Relaxed surfaces of TaPt3 (Pmmn)

Miller indices refer to the conventional cell with roughly a = 5.6 Å, b = 13.8 Å, c = 4.9 Å. A slab's termination, or an adsorbate's site, needn't be the most stable one. Unless it was free, the lattice is the bulk crystal's, which may come from another functional.

A (010) slab (18 Pt and 6 Ta atoms), relaxed in RPBE:
24
Lattice="4.9549 0 0 0 5.6311 0 0 0 26.5218" pbc="T T F"
Pt 3.315 4.223 7.418
Pt 0.757 2.846 7.461
Pt 0.757 5.601 7.461
Ta 3.284 1.408 7.661
Ta 4.901 4.223 9.667
Pt 4.843 1.408 9.814
Pt 2.448 2.83 9.808
Pt 2.448 5.616 9.808
Ta 3.298 1.408 12.099
Pt 0.82 2.83 12.109
Pt 3.295 4.223 12.091
Pt 0.82 5.617 12.109
Pt 4.135 0.014 14.413
Pt 1.66 1.408 14.431
Pt 4.135 2.801 14.413
Ta 1.657 4.223 14.423
Pt 2.506 0.015 16.713
Pt 2.506 2.801 16.713
Pt 0.112 4.223 16.708
Ta 0.054 1.408 16.854
Ta 1.671 4.223 18.86
Pt 4.198 0.03 19.06
Pt 1.639 1.408 19.103
Pt 4.198 2.786 19.06

A (010) slab with C added as an adsorbate (1 C, 36 Pt and 12 Ta atoms), relaxed in RPBE with the first 24 atoms held:
49
Lattice="4.9549 5.6311 0 -4.9549 5.6311 0 0 0 26.5218" pbc="T T F"
Pt 0.757 2.846 6.211
Pt -1.639 4.223 6.168
Pt 3.315 4.223 6.168
Pt -4.198 5.601 6.211
Pt 0.757 5.601 6.211
Pt 0.757 8.477 6.211
Ta -1.671 7.039 6.411
Ta 3.284 7.039 6.411
Ta -0.054 4.223 8.417
Ta -0.054 9.854 8.417
Pt -0.112 1.408 8.564
Pt 2.448 2.83 8.558
Pt -2.506 5.616 8.558
Pt 2.448 5.616 8.558
Pt -0.112 7.039 8.564
Pt 2.448 8.461 8.558
Pt -1.66 4.223 10.841
Pt 3.295 4.223 10.841
Ta -1.657 7.039 10.849
Ta 3.298 7.039 10.849
Pt 0.82 2.83 10.859
Pt -4.135 5.617 10.859
Pt 0.82 5.617 10.859
Pt 0.82 8.461 10.859
Pt 4.136 5.648 13.146
Pt -0.802 2.805 13.168
Ta -3.297 4.231 13.186
Ta 1.649 4.222 13.18
Pt -0.812 5.65 13.163
Pt -3.285 7.031 13.177
Pt 1.662 7.048 13.18
Pt -0.825 8.44 13.161
Pt 2.531 5.641 15.435
Pt 0.093 9.849 15.449
Pt -2.44 2.806 15.455
Pt 0.118 4.244 15.48
Pt -2.453 5.616 15.487
Pt -2.448 8.405 15.471
Ta 0.071 1.39 15.572
Ta 0.067 7.046 15.58
Ta 1.719 4.194 17.618
Ta -3.347 4.101 17.707
Pt -0.766 2.741 17.754
Pt 4.15 5.626 17.806
Pt 1.684 7.014 17.811
Pt -0.726 8.427 17.846
Pt -0.657 5.606 17.859
Pt -3.353 7.145 18.01
C -2.387 5.615 18.753

A (010) slab with C added as an adsorbate (1 C, 36 Pt and 12 Ta atoms), relaxed in RPBE with the first 24 atoms held:
49
Lattice="4.9549 5.6311 0 -4.9549 5.6311 0 0 0 26.5218" pbc="T T F"
Pt 0.757 2.846 6.211
Pt -1.639 4.223 6.168
Pt 3.315 4.223 6.168
Pt -4.198 5.601 6.211
Pt 0.757 5.601 6.211
Pt 0.757 8.477 6.211
Ta -1.671 7.039 6.411
Ta 3.284 7.039 6.411
Ta -0.054 4.223 8.417
Ta -0.054 9.854 8.417
Pt -0.112 1.408 8.564
Pt 2.448 2.83 8.558
Pt -2.506 5.616 8.558
Pt 2.448 5.616 8.558
Pt -0.112 7.039 8.564
Pt 2.448 8.461 8.558
Pt -1.66 4.223 10.841
Pt 3.295 4.223 10.841
Ta -1.657 7.039 10.849
Ta 3.298 7.039 10.849
Pt 0.82 2.83 10.859
Pt -4.135 5.617 10.859
Pt 0.82 5.617 10.859
Pt 0.82 8.461 10.859
Pt -0.804 2.802 13.146
Ta -3.305 4.229 13.188
Ta 1.656 4.225 13.171
Pt -0.826 5.647 13.158
Pt 4.142 5.644 13.172
Pt -3.288 7.041 13.188
Pt 1.657 7.022 13.167
Pt -0.822 8.438 13.172
Pt -2.421 2.792 15.405
Pt 0.116 4.229 15.442
Pt -2.45 5.63 15.485
Pt 2.536 5.655 15.477
Pt -2.436 8.423 15.491
Pt 0.13 9.864 15.487
Ta 0.071 1.415 15.557
Ta 0.06 7.047 15.592
Ta 1.64 4.233 17.624
Ta -3.259 4.129 17.704
Pt -0.797 2.831 17.78
Pt -0.71 5.657 17.822
Pt 1.649 7.053 17.835
Pt -0.725 8.415 17.813
Pt 4.052 5.673 17.895
Pt -3.212 7.178 17.959
C -4.132 5.67 18.797

A (010) slab with O added as an adsorbate (1 O, 36 Pt and 12 Ta atoms), relaxed in RPBE with the first 24 atoms held:
49
Lattice="4.9549 5.6311 0 -4.9549 5.6311 0 0 0 26.5218" pbc="T T F"
Pt 0.757 2.846 6.211
Pt -1.639 4.223 6.168
Pt 3.315 4.223 6.168
Pt -4.198 5.601 6.211
Pt 0.757 5.601 6.211
Pt 0.757 8.477 6.211
Ta -1.671 7.039 6.411
Ta 3.284 7.039 6.411
Ta -0.054 4.223 8.417
Ta -0.054 9.854 8.417
Pt -0.112 1.408 8.564
Pt 2.448 2.83 8.558
Pt -2.506 5.616 8.558
Pt 2.448 5.616 8.558
Pt -0.112 7.039 8.564
Pt 2.448 8.461 8.558
Pt -1.66 4.223 10.841
Pt 3.295 4.223 10.841
Ta -1.657 7.039 10.849
Ta 3.298 7.039 10.849
Pt 0.82 2.83 10.859
Pt -4.135 5.617 10.859
Pt 0.82 5.617 10.859
Pt 0.82 8.461 10.859
Pt 4.134 5.639 13.146
Pt -0.821 8.438 13.146
Pt -0.817 2.804 13.154
Ta -3.298 4.223 13.222
Ta 1.653 4.223 13.17
Pt -0.817 5.642 13.154
Pt -3.289 7.03 13.188
Pt 1.666 7.047 13.187
Pt 0.098 4.223 15.443
Pt 2.521 5.646 15.443
Pt -2.434 8.431 15.443
Pt 0.073 9.854 15.437
Pt -2.459 2.812 15.467
Pt -2.458 5.634 15.467
Ta 0.057 1.392 15.585
Ta 0.057 7.053 15.585
Ta 1.654 4.223 17.584
Pt -0.759 2.772 17.752
Pt -0.759 5.673 17.753
Pt 4.192 5.663 17.799
Pt 1.632 6.981 17.82
Pt -3.323 7.094 17.82
Pt -0.763 8.413 17.797
Ta -3.308 4.222 18.02
O -2.938 4.22 19.727

A (010) slab (36 Pt and 12 Ta atoms), relaxed in RPBE with the first 24 atoms held:
48
Lattice="4.9549 5.6311 0 -4.9549 5.6311 0 0 0 26.5218" pbc="T T F"
Pt 0.757 2.846 6.211
Pt -1.639 4.223 6.168
Pt 3.315 4.223 6.168
Pt -4.198 5.601 6.211
Pt 0.757 5.601 6.211
Pt 0.757 8.477 6.211
Ta -1.671 7.039 6.411
Ta 3.284 7.039 6.411
Ta -0.054 4.223 8.417
Ta -0.054 9.854 8.417
Pt -0.112 1.408 8.564
Pt 2.448 2.83 8.558
Pt -2.506 5.616 8.558
Pt 2.448 5.616 8.558
Pt -0.112 7.039 8.564
Pt 2.448 8.461 8.558
Pt -1.66 4.223 10.841
Pt 3.295 4.223 10.841
Ta -1.657 7.039 10.849
Ta 3.298 7.039 10.849
Pt 0.82 2.83 10.859
Pt -4.135 5.617 10.859
Pt 0.82 5.617 10.859
Pt 0.82 8.461 10.859
Pt -0.819 2.802 13.161
Ta -3.298 4.223 13.173
Ta 1.657 4.223 13.173
Pt -0.819 5.645 13.161
Pt 4.136 5.645 13.161
Pt -3.293 7.039 13.179
Pt 1.662 7.039 13.179
Pt -0.819 8.433 13.161
Pt -2.448 2.801 15.463
Pt 0.112 4.223 15.46
Pt -2.448 5.645 15.463
Pt 2.507 5.646 15.462
Pt -2.448 8.432 15.462
Pt 0.111 9.854 15.46
Ta 0.055 1.408 15.6
Ta 0.055 7.039 15.6
Ta -3.282 4.223 17.608
Ta 1.673 4.223 17.609
Pt -0.755 2.784 17.806
Pt -0.755 5.662 17.806
Pt 4.201 5.662 17.806
Pt -0.755 8.415 17.806
Pt -3.314 7.039 17.852
Pt 1.641 7.038 17.852
